Relaxed structures from a DFT study of the fcc Ir(001) / 6.8 N atoms per nm² / fcc Ir(001) junction

They can include metastable forms and reference structures, such as a clean host or a free molecule. Learned potentials proposed many of the starting structures, and made any amorphous part.

The stack (Ir80N4), relaxed in r2SCAN under constraints:
84
Lattice="7.69 0 0 0 7.69 0 0 0 31" pbc="T T F"
Ir 1.922 0 6.5
Ir 5.767 0 6.5
Ir 0 1.922 6.5
Ir 3.845 1.922 6.5
Ir 1.922 3.845 6.5
Ir 5.767 3.845 6.5
Ir 0 5.767 6.5
Ir 3.845 5.767 6.5
Ir 0 0 8.422
Ir 3.845 0 8.422
Ir 1.922 1.922 8.422
Ir 5.767 1.922 8.422
Ir 0 3.845 8.422
Ir 3.845 3.845 8.422
Ir 1.922 5.767 8.422
Ir 5.767 5.767 8.422
Ir 5.749 0.005 10.328
Ir 3.86 1.895 10.339
Ir 0.015 1.95 10.339
Ir 1.904 3.84 10.328
Ir 0.006 5.766 10.332
Ir 3.851 5.769 10.332
Ir 1.929 0.013 10.351
Ir 5.774 3.832 10.351
Ir 7.601 0.108 12.214
Ir 3.756 3.737 12.214
Ir 2.007 5.708 12.235
Ir 5.852 5.827 12.235
Ir 1.928 1.904 12.337
Ir 5.773 1.941 12.337
Ir 7.68 3.856 12.315
Ir 3.835 7.679 12.315
N 4.786 4.766 13.478
N 0.941 6.768 13.478
Ir 3.968 1.832 14.214
Ir 0.123 2.012 14.214
Ir 1.813 3.995 14.237
Ir 5.658 7.54 14.236
Ir 2.038 0.151 14.645
Ir 5.883 3.694 14.645
Ir 7.57 5.673 14.673
Ir 3.725 5.861 14.673
N 6.749 0.921 15.412
N 2.904 2.924 15.412
Ir 3.858 0.008 16.58
Ir 1.83 1.861 16.647
Ir 5.675 1.984 16.647
Ir 0.013 3.837 16.58
Ir 1.921 5.749 16.552
Ir 5.766 5.786 16.552
Ir 3.936 3.953 16.674
Ir 0.091 7.582 16.674
Ir 3.836 1.929 18.534
Ir 7.681 1.916 18.534
Ir 1.915 3.854 18.517
Ir 5.789 3.857 18.541
Ir 7.683 5.739 18.537
Ir 3.838 5.796 18.537
Ir 1.944 7.678 18.541
Ir 5.76 7.68 18.517
Ir 3.854 0.008 20.474
Ir 1.915 1.919 20.454
Ir 5.76 1.925 20.454
Ir 0.009 3.837 20.474
Ir 3.846 3.856 20.456
Ir 1.921 5.765 20.477
Ir 5.766 5.77 20.477
Ir 0.001 7.679 20.456
Ir 1.923 0 22.382
Ir 5.768 0 22.382
Ir 0 1.922 22.382
Ir 3.845 1.922 22.382
Ir 1.923 3.845 22.382
Ir 5.768 3.845 22.382
Ir 0 5.767 22.382
Ir 3.845 5.767 22.382
Ir 0 0 24.304
Ir 3.845 0 24.304
Ir 1.923 1.922 24.304
Ir 5.768 1.922 24.304
Ir 0 3.845 24.304
Ir 3.845 3.845 24.304
Ir 1.923 5.767 24.304
Ir 5.768 5.767 24.304

The stack (Ir80N4), relaxed in r2SCAN under constraints:
84
Lattice="7.69 0 0 0 7.69 0 0 0 31" pbc="T T F"
Ir 1.922 0 6.5
Ir 5.767 0 6.5
Ir 0 1.922 6.5
Ir 3.845 1.922 6.5
Ir 1.922 3.845 6.5
Ir 5.767 3.845 6.5
Ir 0 5.767 6.5
Ir 3.845 5.767 6.5
Ir 0 0 8.422
Ir 3.845 0 8.422
Ir 1.922 1.922 8.422
Ir 5.767 1.922 8.422
Ir 0 3.845 8.422
Ir 3.845 3.845 8.422
Ir 1.922 5.767 8.422
Ir 5.767 5.767 8.422
Ir 0.006 1.919 10.332
Ir 3.848 1.925 10.339
Ir 1.916 3.849 10.332
Ir 5.764 3.842 10.339
Ir 0.001 5.769 10.349
Ir 3.841 5.773 10.332
Ir 1.921 7.688 10.349
Ir 5.772 7.685 10.332
Ir 5.792 1.897 12.227
Ir 3.82 3.87 12.227
Ir 1.899 1.913 12.258
Ir 0.024 3.855 12.258
Ir 1.91 5.781 12.318
Ir 5.778 5.791 12.258
Ir 0.013 7.677 12.318
Ir 3.835 7.666 12.258
Ir 3.855 1.931 13.999
Ir 5.758 3.836 13.999
Ir 0.101 1.825 14.251
Ir 1.822 3.942 14.251
Ir 3.747 5.868 14.251
Ir 5.865 7.59 14.251
Ir 1.936 0.013 14.471
Ir 7.676 5.754 14.471
N 4.806 1.017 15.439
N 2.94 2.884 15.438
N 6.673 2.884 15.438
N 4.806 4.75 15.439
Ir 7.677 0.013 16.406
Ir 1.936 5.754 16.406
Ir 1.822 1.825 16.625
Ir 0.1 3.942 16.625
Ir 5.865 5.868 16.626
Ir 3.747 7.589 16.626
Ir 5.759 1.932 16.878
Ir 3.854 3.835 16.877
Ir 0.024 1.913 18.619
Ir 3.821 1.897 18.649
Ir 1.898 3.855 18.619
Ir 5.792 3.87 18.649
Ir 0.013 5.781 18.558
Ir 3.835 5.791 18.619
Ir 1.91 7.677 18.558
Ir 5.777 7.666 18.619
Ir 1.916 1.918 20.544
Ir 5.764 1.925 20.538
Ir 0.006 3.849 20.544
Ir 3.848 3.842 20.538
Ir 1.921 5.769 20.527
Ir 5.772 5.773 20.544
Ir 0.001 7.688 20.527
Ir 3.841 7.685 20.544
Ir 1.922 0 22.454
Ir 5.767 0 22.454
Ir 0 1.922 22.454
Ir 3.845 1.922 22.454
Ir 1.922 3.845 22.454
Ir 5.767 3.845 22.454
Ir 0 5.767 22.454
Ir 3.845 5.767 22.454
Ir 0 0 24.376
Ir 3.845 0 24.376
Ir 1.922 1.922 24.376
Ir 5.767 1.922 24.376
Ir 0 3.845 24.376
Ir 3.845 3.845 24.376
Ir 1.922 5.767 24.376
Ir 5.767 5.767 24.376

The stack (Ir80N4), relaxed in r2SCAN under constraints:
84
Lattice="7.69 0 0 0 7.69 0 0 0 31" pbc="T T F"
Ir 1.922 0 6.5
Ir 5.767 0 6.5
Ir 0 1.922 6.5
Ir 3.845 1.922 6.5
Ir 1.922 3.845 6.5
Ir 5.767 3.845 6.5
Ir 0 5.767 6.5
Ir 3.845 5.767 6.5
Ir 0 0 8.422
Ir 3.845 0 8.422
Ir 1.922 1.922 8.422
Ir 5.767 1.922 8.422
Ir 0 3.845 8.422
Ir 3.845 3.845 8.422
Ir 1.922 5.767 8.422
Ir 5.767 5.767 8.422
Ir 5.77 0.007 10.325
Ir 7.688 1.916 10.325
Ir 1.933 3.849 10.336
Ir 3.834 5.763 10.337
Ir 1.923 0.003 10.354
Ir 3.845 1.92 10.354
Ir 5.762 3.833 10.351
Ir 0.006 5.779 10.351
Ir 0.035 3.816 12.204
Ir 5.733 5.796 12.204
Ir 7.681 0.029 12.272
Ir 1.923 1.939 12.272
Ir 5.777 1.893 12.272
Ir 3.813 3.864 12.302
Ir 1.955 5.748 12.302
Ir 3.844 7.674 12.272
Ir 5.795 3.873 14.03
Ir 7.662 5.74 14.03
Ir 1.987 0.073 14.2
Ir 3.78 1.849 14.201
Ir 0.111 2.067 14.231
Ir 5.657 7.545 14.231
Ir 1.948 3.892 14.515
Ir 3.82 5.721 14.515
N 6.729 0.961 15.368
N 4.857 2.884 15.438
N 0.911 6.729 15.438
N 6.729 4.806 15.508
Ir 3.82 0.046 16.363
Ir 1.948 1.876 16.361
Ir 0.111 3.7 16.646
Ir 5.657 5.912 16.647
Ir 3.78 3.918 16.676
Ir 1.987 5.695 16.676
Ir 7.662 0.028 16.847
Ir 5.795 1.895 16.847
Ir 1.955 0.019 18.574
Ir 3.812 1.904 18.574
Ir 1.923 3.829 18.605
Ir 5.777 3.874 18.605
Ir 7.681 5.739 18.605
Ir 3.844 5.784 18.605
Ir 0.035 1.952 18.673
Ir 5.732 7.661 18.672
Ir 3.834 0.004 20.54
Ir 1.933 1.918 20.54
Ir 5.762 1.934 20.526
Ir 3.845 3.848 20.523
Ir 1.923 5.765 20.523
Ir 0.006 7.679 20.526
Ir 7.688 3.852 20.551
Ir 5.77 5.761 20.551
Ir 1.923 0 22.454
Ir 5.768 0 22.454
Ir 0 1.923 22.454
Ir 3.845 1.923 22.454
Ir 1.923 3.845 22.454
Ir 5.768 3.845 22.454
Ir 0 5.768 22.454
Ir 3.845 5.768 22.454
Ir 0 0 24.376
Ir 3.845 0 24.376
Ir 1.923 1.923 24.376
Ir 5.768 1.923 24.376
Ir 0 3.845 24.376
Ir 3.845 3.845 24.376
Ir 1.923 5.768 24.376
Ir 5.768 5.768 24.376

The stack (Ir80N4), relaxed in r2SCAN under constraints:
84
Lattice="7.69 0 0 0 7.69 0 0 0 31" pbc="T T F"
Ir 1.922 0 6.5
Ir 5.767 0 6.5
Ir 0 1.922 6.5
Ir 3.845 1.922 6.5
Ir 1.922 3.845 6.5
Ir 5.767 3.845 6.5
Ir 0 5.767 6.5
Ir 3.845 5.767 6.5
Ir 0 0 8.422
Ir 3.845 0 8.422
Ir 1.922 1.922 8.422
Ir 5.767 1.922 8.422
Ir 0 3.845 8.422
Ir 3.845 3.845 8.422
Ir 1.922 5.767 8.422
Ir 5.767 5.767 8.422
Ir 3.869 1.929 10.345
Ir 7.684 1.92 10.321
Ir 1.929 3.847 10.321
Ir 5.744 3.839 10.345
Ir 3.848 5.768 10.347
Ir 7.689 5.784 10.342
Ir 1.924 7.674 10.342
Ir 5.765 7.689 10.347
Ir 7.65 0.045 12.244
Ir 2.012 1.864 12.194
Ir 7.601 3.904 12.194
Ir 1.963 5.722 12.244
Ir 5.782 1.897 12.331
Ir 3.83 3.87 12.331
Ir 5.723 5.794 12.316
Ir 3.89 7.664 12.316
N 0.961 2.884 13.472
Ir 0.043 5.812 14.037
Ir 1.879 7.646 14.037
Ir 3.913 1.995 14.212
Ir 5.7 3.772 14.212
Ir 3.854 5.791 14.501
Ir 5.758 7.667 14.501
Ir 7.587 1.814 14.673
Ir 2.025 3.954 14.673
N 2.83 0.944 15.428
N 6.782 4.824 15.428
N 0.961 6.729 15.53
Ir 5.713 1.936 16.531
Ir 3.899 3.832 16.532
Ir 7.568 0.097 16.7
Ir 1.843 1.984 16.713
Ir 0.08 3.784 16.713
Ir 2.044 5.671 16.7
Ir 5.708 5.845 16.672
Ir 3.904 7.613 16.672
Ir 1.915 0.001 18.584
Ir 5.755 0.015 18.605
Ir 3.848 1.939 18.555
Ir 7.671 1.925 18.62
Ir 1.942 3.843 18.62
Ir 5.764 3.829 18.555
Ir 0.008 5.767 18.584
Ir 3.857 5.753 18.605
Ir 3.838 0.002 20.511
Ir 1.919 1.918 20.522
Ir 5.759 1.927 20.517
Ir 3.854 3.84 20.517
Ir 0.004 3.85 20.522
Ir 1.921 5.775 20.522
Ir 5.775 5.766 20.511
Ir 0.001 7.683 20.522
Ir 1.923 0 22.435
Ir 5.767 0 22.435
Ir 0 1.923 22.435
Ir 3.845 1.923 22.435
Ir 1.923 3.845 22.435
Ir 5.767 3.845 22.435
Ir 0 5.767 22.435
Ir 3.845 5.767 22.435
Ir 0 0 24.358
Ir 3.845 0 24.358
Ir 1.923 1.923 24.358
Ir 5.767 1.923 24.358
Ir 0 3.845 24.358
Ir 3.845 3.845 24.358
Ir 1.923 5.767 24.358
Ir 5.767 5.767 24.358

The stack (Ir80N4), relaxed in r2SCAN under constraints:
84
Lattice="7.69 0 0 0 7.69 0 0 0 31" pbc="T T F"
Ir 1.922 0 6.5
Ir 5.767 0 6.5
Ir 0 1.922 6.5
Ir 3.845 1.922 6.5
Ir 1.922 3.845 6.5
Ir 5.767 3.845 6.5
Ir 0 5.767 6.5
Ir 3.845 5.767 6.5
Ir 0 0 8.422
Ir 3.845 0 8.422
Ir 1.922 1.922 8.422
Ir 5.767 1.922 8.422
Ir 0 3.845 8.422
Ir 3.845 3.845 8.422
Ir 1.922 5.767 8.422
Ir 5.767 5.767 8.422
Ir 1.909 0.001 10.35
Ir 0.029 1.898 10.322
Ir 3.843 1.937 10.333
Ir 1.922 3.847 10.34
Ir 5.76 3.865 10.337
Ir 3.831 5.753 10.338
Ir 5.778 7.684 10.32
Ir 7.68 5.766 10.361
Ir 5.875 1.986 12.176
Ir 3.769 7.618 12.213
Ir 1.93 1.948 12.3
Ir 0.035 3.841 12.281
Ir 3.797 3.836 12.283
Ir 1.902 5.739 12.327
Ir 5.757 5.803 12.269
Ir 0 7.671 12.337
N 4.842 0.98 13.454
Ir 5.707 3.861 14.028
Ir 2.044 0.128 14.243
Ir 0.092 1.83 14.223
Ir 7.596 5.643 14.19
Ir 3.748 5.849 14.246
Ir 1.89 3.853 14.428
Ir 3.749 2.048 14.646
Ir 5.885 7.552 14.628
N 6.655 2.871 15.419
N 0.961 6.729 15.42
N 4.79 4.77 15.489
Ir 1.837 1.897 16.48
Ir 3.796 7.656 16.475
Ir 0.061 3.941 16.607
Ir 2.013 5.662 16.64
Ir 7.587 0.086 16.673
Ir 5.622 1.816 16.664
Ir 3.708 3.712 16.675
Ir 5.842 5.839 16.69
Ir 7.654 1.926 18.537
Ir 5.735 3.826 18.529
Ir 3.831 5.77 18.543
Ir 7.676 5.756 18.55
Ir 1.905 7.684 18.497
Ir 3.786 1.877 18.553
Ir 1.882 3.812 18.568
Ir 5.714 7.683 18.584
Ir 1.878 1.898 20.48
Ir 5.727 1.913 20.482
Ir 3.816 3.826 20.473
Ir 7.651 3.838 20.479
Ir 5.744 5.743 20.48
Ir 1.902 5.755 20.461
Ir 3.802 7.671 20.491
Ir 7.659 7.685 20.462
Ir 3.81 1.907 22.392
Ir 7.655 1.907 22.392
Ir 1.888 3.829 22.392
Ir 5.733 3.829 22.392
Ir 3.81 5.752 22.392
Ir 7.655 5.752 22.392
Ir 1.888 7.674 22.392
Ir 5.733 7.674 22.392
Ir 1.888 1.907 24.315
Ir 5.733 1.907 24.315
Ir 3.81 3.829 24.315
Ir 7.655 3.829 24.315
Ir 1.888 5.752 24.315
Ir 5.733 5.752 24.315
Ir 3.81 7.674 24.315
Ir 7.655 7.674 24.315

The stack (Ir80N4), relaxed in r2SCAN under constraints:
84
Lattice="7.69 0 0 0 7.69 0 0 0 31" pbc="T T F"
Ir 1.922 0 6.5
Ir 5.767 0 6.5
Ir 0 1.922 6.5
Ir 3.845 1.922 6.5
Ir 1.922 3.845 6.5
Ir 5.767 3.845 6.5
Ir 0 5.767 6.5
Ir 3.845 5.767 6.5
Ir 0 0 8.422
Ir 3.845 0 8.422
Ir 1.922 1.922 8.422
Ir 5.767 1.922 8.422
Ir 0 3.845 8.422
Ir 3.845 3.845 8.422
Ir 1.922 5.767 8.422
Ir 5.767 5.767 8.422
Ir 5.766 0.015 10.335
Ir 3.867 1.945 10.328
Ir 5.778 3.831 10.338
Ir 0.014 5.757 10.338
Ir 3.829 5.769 10.335
Ir 1.9 7.668 10.328
Ir 0.006 1.922 10.354
Ir 1.923 3.84 10.353
Ir 3.748 0.097 12.206
Ir 5.825 5.711 12.209
Ir 1.921 1.925 12.279
Ir 5.796 1.919 12.328
Ir 0.008 3.836 12.316
Ir 3.852 3.845 12.259
Ir 1.927 5.739 12.327
Ir 7.689 7.683 12.259
N 4.767 6.769 13.476
Ir 0.125 1.841 14.195
Ir 3.964 2.014 14.199
Ir 2.005 3.721 14.195
Ir 5.651 3.988 14.234
Ir 7.547 5.883 14.234
Ir 1.83 7.572 14.199
Ir 5.878 0.152 14.637
Ir 3.693 5.658 14.637
N 2.923 0.922 15.409
N 6.747 2.915 15.397
N 0.931 4.789 15.397
Ir 5.81 5.726 16.428
Ir 3.87 3.808 16.512
Ir 0.038 7.665 16.513
Ir 1.839 2.006 16.614
Ir 5.706 1.839 16.654
Ir 2.008 5.831 16.654
Ir 3.967 7.571 16.664
Ir 0.006 3.842 16.82
Ir 3.853 1.906 18.522
Ir 5.741 3.843 18.548
Ir 3.884 5.722 18.541
Ir 0.004 5.795 18.55
Ir 1.94 7.685 18.522
Ir 5.816 7.652 18.54
Ir 0.022 1.863 18.554
Ir 1.985 3.825 18.555
Ir 0.016 3.832 20.448
Ir 1.937 1.909 20.469
Ir 5.777 1.899 20.462
Ir 3.866 3.816 20.49
Ir 5.792 5.746 20.487
Ir 1.949 5.759 20.462
Ir 0.031 7.67 20.491
Ir 3.872 7.664 20.46
Ir 0.022 1.903 22.389
Ir 3.867 1.903 22.389
Ir 1.944 3.825 22.389
Ir 5.789 3.825 22.389
Ir 0.022 5.748 22.389
Ir 3.867 5.748 22.389
Ir 1.944 7.67 22.389
Ir 5.789 7.67 22.389
Ir 1.944 1.903 24.311
Ir 5.789 1.903 24.311
Ir 0.022 3.825 24.311
Ir 3.867 3.825 24.311
Ir 1.944 5.748 24.311
Ir 5.789 5.748 24.311
Ir 0.022 7.67 24.311
Ir 3.867 7.67 24.311

The stack (Ir80N4), relaxed in r2SCAN under constraints:
84
Lattice="7.69 0 0 0 7.69 0 0 0 31" pbc="T T F"
Ir 1.922 0 6.5
Ir 5.767 0 6.5
Ir 0 1.922 6.5
Ir 3.845 1.922 6.5
Ir 1.922 3.845 6.5
Ir 5.767 3.845 6.5
Ir 0 5.767 6.5
Ir 3.845 5.767 6.5
Ir 0 0 8.422
Ir 3.845 0 8.422
Ir 1.922 1.922 8.422
Ir 5.767 1.922 8.422
Ir 0 3.845 8.422
Ir 3.845 3.845 8.422
Ir 1.922 5.767 8.422
Ir 5.767 5.767 8.422
Ir 3.841 1.929 10.326
Ir 1.919 3.844 10.331
Ir 7.689 5.764 10.331
Ir 5.775 7.686 10.326
Ir 7.684 1.926 10.359
Ir 5.771 3.84 10.359
Ir 3.844 5.768 10.353
Ir 1.923 7.689 10.353
Ir 3.89 0.045 12.22
Ir 1.87 5.716 12.247
Ir 5.759 1.914 12.292
Ir 1.928 1.955 12.259
Ir 3.836 3.822 12.255
Ir 0.017 3.861 12.316
Ir 5.799 5.772 12.259
Ir 7.668 7.679 12.256
Ir 3.819 5.789 14.014
Ir 1.944 7.665 14.014
Ir 3.708 2.03 14.238
Ir 7.629 1.987 14.201
Ir 5.835 3.782 14.204
Ir 5.874 7.553 14.24
Ir 1.918 3.886 14.524
Ir 0.041 5.763 14.52
N 1.004 0.928 15.433
N 4.774 0.93 15.397
N 4.773 4.849 15.431
N 2.881 6.726 15.478
Ir 7.663 3.82 16.398
Ir 5.86 2.015 16.596
Ir 1.794 5.64 16.639
Ir 2.023 1.986 16.674
Ir 3.775 3.798 16.698
Ir 5.829 5.868 16.674
Ir 7.64 7.62 16.697
Ir 3.848 0.005 16.849
Ir 3.84 1.941 18.645
Ir 7.681 1.936 18.568
Ir 1.908 3.845 18.616
Ir 5.779 3.836 18.567
Ir 3.843 5.75 18.621
Ir 7.689 5.754 18.615
Ir 1.902 7.689 18.622
Ir 5.784 7.688 18.645
Ir 1.917 1.918 20.536
Ir 5.776 1.932 20.525
Ir 3.841 3.846 20.543
Ir 7.685 3.842 20.531
Ir 1.917 5.764 20.543
Ir 5.762 5.762 20.535
Ir 3.834 7.681 20.536
Ir 7.688 7.688 20.543
Ir 3.841 1.92 22.454
Ir 7.686 1.92 22.454
Ir 1.919 3.843 22.454
Ir 5.764 3.843 22.454
Ir 3.841 5.765 22.454
Ir 7.686 5.765 22.454
Ir 1.919 7.688 22.454
Ir 5.764 7.688 22.454
Ir 1.919 1.92 24.377
Ir 5.764 1.92 24.377
Ir 3.841 3.843 24.377
Ir 7.686 3.843 24.377
Ir 1.919 5.765 24.377
Ir 5.764 5.765 24.377
Ir 3.841 7.688 24.377
Ir 7.686 7.688 24.377

The stack (Ir80N4), relaxed in r2SCAN under constraints:
84
Lattice="7.69 0 0 0 7.69 0 0 0 31" pbc="T T F"
Ir 1.922 0 6.5
Ir 5.767 0 6.5
Ir 0 1.922 6.5
Ir 3.845 1.922 6.5
Ir 1.922 3.845 6.5
Ir 5.767 3.845 6.5
Ir 0 5.767 6.5
Ir 3.845 5.767 6.5
Ir 0 0 8.422
Ir 3.845 0 8.422
Ir 1.922 1.922 8.422
Ir 5.767 1.922 8.422
Ir 0 3.845 8.422
Ir 3.845 3.845 8.422
Ir 1.922 5.767 8.422
Ir 5.767 5.767 8.422
Ir 1.939 0.012 10.321
Ir 0.011 1.924 10.344
Ir 3.83 1.918 10.338
Ir 5.772 3.863 10.319
Ir 3.844 5.768 10.348
Ir 7.671 5.753 10.333
Ir 1.927 3.839 10.358
Ir 5.758 7.679 10.352
Ir 5.692 1.997 12.208
Ir 7.676 3.851 12.249
Ir 1.935 5.786 12.249
Ir 0.103 7.596 12.233
Ir 1.918 1.893 12.318
Ir 3.868 3.861 12.269
Ir 5.75 5.766 12.321
Ir 3.823 7.687 12.289
N 6.747 0.955 13.465
Ir 1.93 3.874 14.017
Ir 5.882 3.724 14.217
Ir 3.693 5.857 14.208
Ir 3.972 1.789 14.256
Ir 7.568 5.867 14.271
Ir 1.908 0.028 14.443
Ir 0.157 2.046 14.616
Ir 5.659 7.567 14.655
N 2.898 2.908 15.41
N 0.994 4.802 15.45
N 4.777 4.779 15.375
Ir 3.843 0.035 16.537
Ir 5.744 1.925 16.483
Ir 0.011 7.669 16.491
Ir 1.848 1.823 16.64
Ir 5.859 5.817 16.631
Ir 2.066 5.873 16.618
Ir 7.6 3.758 16.657
Ir 3.86 3.85 16.814
Ir 5.777 0.004 18.5
Ir 3.867 1.879 18.548
Ir 7.676 1.894 18.528
Ir 0.014 5.768 18.533
Ir 1.896 3.844 18.562
Ir 5.793 3.814 18.591
Ir 3.847 5.801 18.574
Ir 1.92 7.685 18.556
Ir 1.921 1.914 20.475
Ir 5.771 1.907 20.489
Ir 0.006 3.839 20.484
Ir 3.84 3.834 20.47
Ir 1.932 5.756 20.485
Ir 5.783 5.765 20.467
Ir 0 7.681 20.482
Ir 3.852 7.685 20.49
Ir 0.005 1.914 22.396
Ir 3.85 1.914 22.396
Ir 1.927 3.836 22.396
Ir 5.772 3.836 22.396
Ir 0.005 5.759 22.396
Ir 3.85 5.759 22.396
Ir 1.927 7.681 22.396
Ir 5.772 7.681 22.396
Ir 1.927 1.914 24.318
Ir 5.772 1.914 24.318
Ir 0.005 3.836 24.318
Ir 3.85 3.836 24.318
Ir 1.927 5.759 24.318
Ir 5.772 5.759 24.318
Ir 0.005 7.681 24.318
Ir 3.85 7.681 24.318

The stack (Ir80N4), relaxed in r2SCAN under constraints:
84
Lattice="7.69 0 0 0 7.69 0 0 0 31" pbc="T T F"
Ir 1.922 0 6.5
Ir 5.767 0 6.5
Ir 0 1.922 6.5
Ir 3.845 1.922 6.5
Ir 1.922 3.845 6.5
Ir 5.767 3.845 6.5
Ir 0 5.767 6.5
Ir 3.845 5.767 6.5
Ir 0 0 8.422
Ir 3.845 0 8.422
Ir 1.922 1.922 8.422
Ir 5.767 1.922 8.422
Ir 0 3.845 8.422
Ir 3.845 3.845 8.422
Ir 1.922 5.767 8.422
Ir 5.767 5.767 8.422
Ir 5.767 0 10.312
Ir 3.834 1.912 10.344
Ir 7.679 1.933 10.344
Ir 1.923 3.845 10.312
Ir 0.011 5.778 10.344
Ir 3.856 5.757 10.344
Ir 1.923 0 10.366
Ir 5.767 3.845 10.366
Ir 7.644 0.011 12.271
Ir 5.757 1.877 12.271
Ir 1.912 1.968 12.271
Ir 3.799 3.834 12.271
Ir 0.046 3.856 12.271
Ir 1.934 5.722 12.271
Ir 5.778 5.813 12.271
Ir 3.891 7.679 12.271
Ir 1.923 0 14
Ir 5.768 3.845 14
Ir 3.749 1.827 14.205
Ir 7.594 2.018 14.205
Ir 3.941 5.672 14.205
Ir 0.096 5.863 14.205
Ir 5.768 0 14.453
Ir 1.923 3.845 14.453
N 0.982 0.94 15.426
N 4.827 2.905 15.425
N 6.708 4.785 15.426
N 2.863 6.75 15.425
Ir 3.936 0.128 16.621
Ir 5.896 1.834 16.621
Ir 2.051 2.011 16.621
Ir 0.09 3.717 16.621
Ir 3.754 3.973 16.621
Ir 1.794 5.679 16.621
Ir 5.638 5.856 16.621
Ir 7.599 7.562 16.621
Ir 1.923 0 18.511
Ir 0.015 1.907 18.543
Ir 3.86 1.938 18.543
Ir 5.767 3.845 18.511
Ir 3.83 5.783 18.543
Ir 7.675 5.752 18.543
Ir 5.767 0 18.586
Ir 1.923 3.845 18.586
Ir 3.838 0.009 20.479
Ir 1.933 1.915 20.478
Ir 5.778 1.93 20.478
Ir 7.683 3.835 20.479
Ir 3.853 3.854 20.479
Ir 1.912 5.775 20.478
Ir 5.757 5.76 20.478
Ir 0.008 7.68 20.479
Ir 1.923 0 22.395
Ir 5.768 0 22.395
Ir 0 1.922 22.395
Ir 3.845 1.922 22.395
Ir 1.923 3.845 22.395
Ir 5.768 3.845 22.395
Ir 0 5.767 22.395
Ir 3.845 5.767 22.395
Ir 0 0 24.317
Ir 3.845 0 24.317
Ir 1.923 1.922 24.317
Ir 5.768 1.922 24.317
Ir 0 3.845 24.317
Ir 3.845 3.845 24.317
Ir 1.923 5.767 24.317
Ir 5.768 5.767 24.317

The stack (Ir80N4), relaxed in r2SCAN under constraints:
84
Lattice="7.69 0 0 0 7.69 0 0 0 31" pbc="T T F"
Ir 1.922 0 6.5
Ir 5.767 0 6.5
Ir 0 1.922 6.5
Ir 3.845 1.922 6.5
Ir 1.922 3.845 6.5
Ir 5.767 3.845 6.5
Ir 0 5.767 6.5
Ir 3.845 5.767 6.5
Ir 0 0 8.422
Ir 3.845 0 8.422
Ir 1.922 1.922 8.422
Ir 5.767 1.922 8.422
Ir 0 3.845 8.422
Ir 3.845 3.845 8.422
Ir 1.922 5.767 8.422
Ir 5.767 5.767 8.422
Ir 1.941 0.005 10.341
Ir 5.786 0.005 10.341
Ir 0.018 1.918 10.341
Ir 3.863 1.918 10.341
Ir 1.904 3.85 10.341
Ir 5.749 3.85 10.341
Ir 3.827 5.763 10.341
Ir 7.672 5.763 10.341
Ir 1.942 1.928 12.273
Ir 5.787 1.928 12.273
Ir 3.826 3.84 12.273
Ir 7.671 3.84 12.273
Ir 1.903 5.773 12.273
Ir 5.748 5.773 12.273
Ir 0.019 7.685 12.273
Ir 3.864 7.685 12.273
Ir 2.041 0.084 14.198
Ir 5.886 0.084 14.198
Ir 0.119 1.838 14.197
Ir 3.964 1.838 14.197
Ir 1.804 3.929 14.198
Ir 5.649 3.929 14.198
Ir 3.726 5.683 14.197
Ir 7.571 5.683 14.197
N 2.883 2.883 15.41
N 6.728 2.883 15.41
N 0.962 6.728 15.41
N 4.807 6.728 15.41
Ir 3.726 0.083 16.623
Ir 7.571 0.083 16.623
Ir 1.804 1.837 16.623
Ir 5.649 1.837 16.623
Ir 0.119 3.928 16.623
Ir 3.964 3.928 16.623
Ir 2.041 5.682 16.623
Ir 5.886 5.682 16.623
Ir 3.826 1.927 18.547
Ir 7.671 1.927 18.547
Ir 1.942 3.839 18.547
Ir 5.787 3.839 18.547
Ir 0.019 5.772 18.547
Ir 3.864 5.772 18.547
Ir 1.903 7.684 18.547
Ir 5.748 7.684 18.547
Ir 3.827 0.004 20.479
Ir 7.672 0.004 20.479
Ir 1.904 1.917 20.479
Ir 5.749 1.917 20.479
Ir 0.018 3.849 20.479
Ir 3.863 3.849 20.479
Ir 1.941 5.762 20.479
Ir 5.786 5.762 20.479
Ir 0 1.921 22.397
Ir 3.845 1.921 22.397
Ir 1.923 3.844 22.397
Ir 5.767 3.844 22.397
Ir 0 5.766 22.397
Ir 3.845 5.766 22.397
Ir 1.923 7.689 22.397
Ir 5.767 7.689 22.397
Ir 1.923 1.921 24.32
Ir 5.768 1.921 24.32
Ir 0 3.844 24.32
Ir 3.845 3.844 24.32
Ir 1.923 5.766 24.32
Ir 5.768 5.766 24.32
Ir 0 7.689 24.32
Ir 3.845 7.689 24.32
